Relaxed structures: I-42d ZnSiAs2(110) on P4/nmm BaHI(001)

3 cells of ZnSiAs2(110) on 6 of BaHI(001), with [1-11] along [110]; the film is strained by +4.4% and −1.2% in the plane and −0.6% along its normal. The learned potential PET-MAD placed the film on the substrate, for up to three pairs of terminations. DFT then relaxed up to 6 Å on each side of the interface, with the rest of the substrate held and the rest of the film rigid, and the same atoms of each slab alone.

The interface (72 As, 36 Ba, 36 H, 36 I, 36 Si and 36 Zn atoms), relaxed in r2SCAN+rVV10:
252
Lattice="4.7147 4.7147 0 -14.144 14.144 0 0 0 60.48" pbc="T T F"
I -2.358 4.715 7.263
I 2.357 4.715 7.263
I -7.072 9.429 7.263
I -2.358 9.429 7.263
I -11.787 14.144 7.263
I -7.072 14.144 7.263
Ba 0 2.358 8.674
Ba -4.715 7.073 8.674
Ba 0 7.073 8.674
Ba -9.43 11.787 8.674
Ba -4.715 11.787 8.674
Ba -9.43 16.502 8.674
H 0 -0.001 9.973
H 2.351 2.355 9.974
H -4.715 4.714 9.973
H 0 4.714 9.973
H -2.364 7.069 9.974
H 2.351 7.069 9.974
H -9.429 9.429 9.973
H -4.715 9.429 9.973
H -7.078 11.784 9.974
H -2.364 11.784 9.974
H -9.429 14.143 9.973
H -7.078 16.499 9.974
Ba -2.362 4.716 11.298
Ba 2.353 4.716 11.298
Ba -7.077 9.431 11.298
Ba -2.362 9.431 11.298
Ba -11.791 14.146 11.298
Ba -7.077 14.146 11.298
I 0 2.357 12.567
I -4.715 7.072 12.567
I 0 7.072 12.567
I -9.429 11.787 12.567
I -4.715 11.787 12.567
I -9.429 16.501 12.567
I -2.357 4.715 15.009
I 2.357 4.715 15.009
I -7.072 9.429 15.009
I -2.357 9.429 15.009
I -11.787 14.144 15.009
I -7.072 14.144 15.009
Ba 0 2.357 16.306
Ba -4.715 7.072 16.306
Ba 0 7.072 16.306
Ba -9.429 11.787 16.306
Ba -4.715 11.787 16.306
Ba -9.429 16.501 16.306
H 0 0 17.638
H -2.357 2.357 17.638
H 2.357 2.357 17.638
H -4.715 4.715 17.638
H 0 4.715 17.638
H -7.072 7.072 17.638
H -2.357 7.072 17.638
H -9.429 9.429 17.638
H -4.715 9.429 17.638
H -11.787 11.787 17.638
H -7.072 11.787 17.638
H -9.429 14.144 17.638
Ba -2.357 4.715 18.97
Ba 2.357 4.715 18.97
Ba -7.072 9.429 18.97
Ba -2.357 9.429 18.97
Ba -11.787 14.144 18.97
Ba -7.072 14.144 18.97
I 0 2.357 20.267
I -4.715 7.072 20.267
I 0 7.072 20.267
I -9.429 11.787 20.267
I -4.715 11.787 20.267
I -9.429 16.501 20.267
I -2.357 4.715 22.709
I 2.357 4.715 22.709
I -7.072 9.429 22.709
I -2.357 9.429 22.709
I -11.787 14.144 22.709
I -7.072 14.144 22.709
Ba -0.043 2.365 24.009
Ba -0.01 7.078 24.027
Ba -9.423 11.785 23.965
Ba -4.677 11.784 24.01
Ba -9.466 16.505 23.959
Ba -4.676 7.059 24.059
H -9.396 9.443 25.241
H -9.447 14.152 25.213
H -7.106 16.495 25.218
H 2.296 2.367 25.263
H 4.653 4.712 25.265
H -7.046 11.785 25.25
H -0.048 4.726 25.398
H -7.013 7.058 25.358
H -2.313 7.065 25.434
H 2.311 7.086 25.393
H -4.653 9.424 25.359
H 0.023 9.403 25.434
Ba -11.817 14.108 26.491
Ba -7.085 14.165 26.487
Ba -7.043 9.471 26.587
Ba 2.32 4.682 26.654
Ba -2.345 4.691 26.838
Ba -2.327 9.45 26.779
I -9.452 11.827 27.76
I -9.519 16.451 27.785
I -4.723 11.944 27.868
I 0.033 2.192 27.96
I -4.675 7.115 28.11
I 0.027 7.027 28.274
As -1.865 3.92 30.934
As -4.995 10.126 31.012
As -8.05 16.477 31.012
As 1.926 3.212 31.215
As -1.296 9.414 31.247
As -9.08 10.997 31.322
Zn 0.651 7.861 31.612
Si -0.274 2.48 31.682
Zn -10.273 15.814 31.719
Si -3.451 8.681 31.81
Zn -7.172 9.456 31.786
Si -6.537 15.032 31.86
As -0.396 0.661 33.147
Si 2.149 4.421 33.236
Zn -1.778 5.048 33.154
Si -5.745 5.936 33.248
As -3.56 6.835 33.193
Zn -4.944 11.342 33.178
Zn -12.772 12.984 33.193
As -6.685 13.162 33.217
As 0.427 6.109 33.297
As -7.446 7.642 33.346
Si -8.863 12.258 33.29
As -10.555 13.992 33.317
Zn -0.217 2.048 35.227
As 2.029 3.006 35.164
Si 0.538 7.509 35.215
Zn -3.379 8.306 35.219
Si -7.327 9.083 35.234
As -1.134 9.256 35.178
As -8.987 10.842 35.203
Zn -6.518 14.616 35.237
Si -10.46 15.387 35.231
As -2.03 3.781 35.256
As -5.18 10.059 35.267
As -8.316 16.373 35.258
As 0.334 6.134 37.132
As -7.523 7.706 37.132
As -10.666 13.992 37.132
As -0.356 0.618 37.229
Zn 2.113 4.374 37.186
Si -1.811 5.161 37.186
Zn -5.745 5.945 37.186
As -3.499 6.904 37.229
Si -4.954 11.447 37.186
Zn -8.888 12.231 37.186
Si -12.812 13.019 37.186
As -6.642 13.191 37.229
Si -0.24 2.018 39.145
As -1.926 3.762 39.101
Zn 0.543 7.516 39.144
Si -3.383 8.304 39.145
Zn -7.315 9.087 39.144
As -5.069 10.048 39.101
Si -6.526 14.59 39.145
Zn -10.458 15.374 39.144
As -8.213 16.334 39.101
As 1.906 2.991 39.199
As -1.237 9.277 39.199
As -9.095 10.849 39.199
As -0.451 0.634 41.061
Si 2.118 4.375 41.115
Zn -1.816 5.159 41.115
Si -5.74 5.947 41.115
As -3.595 6.92 41.061
Zn -4.959 11.446 41.115
Si -8.883 12.233 41.115
Zn -12.817 13.017 41.115
As -6.738 13.206 41.061
As 0.43 6.119 41.158
As -7.428 7.69 41.158
As -10.571 13.977 41.158
As 2.003 2.976 43.03
As -1.141 9.262 43.03
As -8.998 10.834 43.03
Zn -0.243 2.015 43.073
As -2.023 3.777 43.128
Si 0.546 7.518 43.074
Zn -3.386 8.302 43.073
Si -7.312 9.09 43.074
As -5.166 10.063 43.128
Zn -6.529 14.588 43.073
Si -10.455 15.376 43.074
As -8.309 16.349 43.128
Zn 2.113 4.374 45.044
Si -1.811 5.161 45.044
Zn -5.745 5.945 45.044
As 0.334 6.134 44.99
As -7.523 7.706 44.99
Si -4.954 11.447 45.044
Zn -8.888 12.231 45.044
Si -12.812 13.019 45.044
As -10.666 13.992 44.99
As -0.356 0.618 45.087
As -3.499 6.904 45.087
As -6.642 13.191 45.087
Si -0.24 2.018 47.003
As -1.926 3.762 46.959
Zn 0.543 7.516 47.002
Si -3.383 8.304 47.003
Zn -7.315 9.087 47.002
As -5.069 10.048 46.959
Si -6.526 14.59 47.003
Zn -10.458 15.374 47.002
As -8.213 16.334 46.959
As 1.906 2.991 47.057
As -1.237 9.277 47.057
As -9.095 10.849 47.057
As -0.451 0.638 48.934
As -3.594 6.924 48.934
As -6.737 13.21 48.934
Si 2.107 4.38 48.963
Zn -1.802 5.168 48.957
Si -5.751 5.951 48.963
As 0.436 6.139 49.007
As -7.421 7.711 49.007
Zn -4.945 11.454 48.957
Si -8.894 12.238 48.963
Zn -12.803 13.026 48.957
As -10.565 13.997 49.007
As 1.985 2.953 50.859
Si 0.574 7.545 50.948
Si -7.284 9.116 50.948
As -1.158 9.239 50.859
As -9.016 10.81 50.859
Si -10.427 15.402 50.948
Zn -0.226 1.93 51.031
As -1.971 3.768 50.998
Zn -3.37 8.216 51.031
As -5.114 10.054 50.998
Zn -6.513 14.503 51.031
As -8.257 16.34 50.998
Si -1.837 5.601 52.438
Si -4.98 11.887 52.438
Si -12.838 13.459 52.438
Zn 2.251 4.748 52.455
Zn -5.607 6.319 52.455
Zn -8.75 12.605 52.455
As 0.337 6.315 52.954
As -7.521 7.887 52.954
As -10.664 14.173 52.954
As -0.274 0.724 53.222
As -3.417 7.01 53.222
As -6.56 13.296 53.222

The strained slab of I-42d ZnSiAs2(110) alone (72 As, 36 Si and 36 Zn atoms), relaxed in r2SCAN+rVV10:
144
Lattice="4.7147 4.7147 0 -14.144 14.144 0 0 0 35.84" pbc="T T F"
As -1.839 3.885 6.77
As -4.981 10.171 6.771
As -8.124 16.458 6.771
As 1.896 3.166 7.081
As -1.247 9.452 7.081
As -9.104 11.024 7.081
Si -0.285 2.462 7.605
Zn 0.696 7.921 7.571
Si -3.428 8.747 7.605
Zn -7.162 9.493 7.571
Si -6.571 15.034 7.605
Zn -10.304 15.78 7.572
As -0.405 0.613 9.009
Zn -1.792 5.072 8.978
As -3.549 6.899 9.009
Zn -4.935 11.358 8.978
Zn -12.792 12.931 8.979
As -6.691 13.185 9.009
Si 2.133 4.4 9.077
Si -5.725 5.971 9.077
Si -8.868 12.258 9.077
As 0.42 6.103 9.154
As -7.437 7.675 9.154
As -10.58 13.962 9.154
As 2.015 2.994 11.004
As -1.128 9.279 11.005
As -8.985 10.851 11.005
Zn -0.23 2.042 11.054
As -2.037 3.79 11.081
Si 0.531 7.52 11.055
Zn -3.373 8.327 11.054
Si -7.327 9.091 11.056
As -5.18 10.076 11.081
Zn -6.516 14.614 11.054
Si -10.47 15.378 11.056
As -8.322 16.362 11.081
Zn 2.108 4.377 13.012
Si -1.816 5.164 13.013
Zn -5.75 5.948 13.012
As 0.33 6.137 12.958
As -7.528 7.709 12.958
Si -4.959 11.45 13.013
Zn -8.893 12.234 13.012
Si -12.817 13.022 13.013
As -10.671 13.995 12.958
As -0.36 0.621 13.055
As -3.504 6.907 13.055
As -6.647 13.194 13.055
As -1.931 3.765 14.927
As -5.074 10.051 14.927
As -8.217 16.337 14.927
Si -0.244 2.021 14.971
As 1.901 2.994 15.025
Zn 0.539 7.519 14.97
Si -3.387 8.307 14.971
Zn -7.319 9.09 14.97
As -1.242 9.28 15.025
As -9.1 10.852 15.025
Si -6.531 14.593 14.971
Zn -10.462 15.376 14.97
As -0.456 0.637 16.887
Si 2.113 4.378 16.942
Zn -1.821 5.162 16.941
Si -5.745 5.95 16.942
As -3.599 6.923 16.887
Zn -4.964 11.448 16.941
Si -8.888 12.236 16.942
Zn -12.822 13.02 16.941
As -6.742 13.209 16.887
As 0.425 6.122 16.984
As -7.432 7.693 16.984
As -10.575 13.979 16.984
Zn -0.247 2.018 18.899
As 1.998 2.979 18.856
Si 0.542 7.521 18.9
Zn -3.39 8.305 18.899
Si -7.316 9.093 18.9
As -1.145 9.265 18.856
As -9.003 10.837 18.856
Zn -6.533 14.591 18.899
Si -10.459 15.379 18.9
As -2.028 3.78 18.954
As -5.171 10.066 18.954
As -8.314 16.352 18.954
As 0.33 6.137 20.816
As -7.528 7.709 20.816
As -10.671 13.995 20.816
As -0.36 0.621 20.913
Zn 2.108 4.377 20.87
Si -1.816 5.164 20.871
Zn -5.75 5.948 20.87
As -3.504 6.907 20.913
Si -4.959 11.45 20.871
Zn -8.893 12.234 20.87
Si -12.817 13.022 20.871
As -6.647 13.194 20.913
Si -0.244 2.021 22.829
As -1.931 3.765 22.785
Zn 0.539 7.519 22.828
Si -3.387 8.307 22.829
Zn -7.319 9.09 22.828
As -5.074 10.051 22.785
Si -6.531 14.593 22.829
Zn -10.462 15.376 22.828
As -8.217 16.337 22.785
As 1.901 2.994 22.883
As -1.242 9.28 22.883
As -9.1 10.852 22.883
As -0.456 0.64 24.761
Si 2.103 4.383 24.789
Zn -1.807 5.171 24.783
Si -5.755 5.954 24.789
As 0.432 6.142 24.833
As -3.599 6.927 24.761
As -7.426 7.714 24.833
Zn -4.95 11.457 24.783
Si -8.898 12.241 24.789
Zn -12.808 13.029 24.783
As -6.742 13.213 24.761
As -10.569 14 24.833
As 1.981 2.955 26.686
As -1.162 9.242 26.686
As -9.02 10.813 26.686
As -1.976 3.77 26.824
Si 0.569 7.548 26.774
Si -7.289 9.119 26.774
As -5.119 10.057 26.824
Si -10.432 15.405 26.774
As -8.262 16.343 26.824
Zn -0.231 1.933 26.857
Zn -3.374 8.219 26.857
Zn -6.517 14.506 26.857
Zn 2.246 4.75 28.281
Si -1.842 5.604 28.264
Zn -5.612 6.322 28.281
Si -4.985 11.89 28.264
Zn -8.755 12.608 28.281
Si -12.843 13.462 28.264
As 0.333 6.318 28.781
As -7.525 7.89 28.781
As -10.668 14.176 28.781
As -0.279 0.726 29.048
As -3.422 7.013 29.048
As -6.565 13.299 29.048
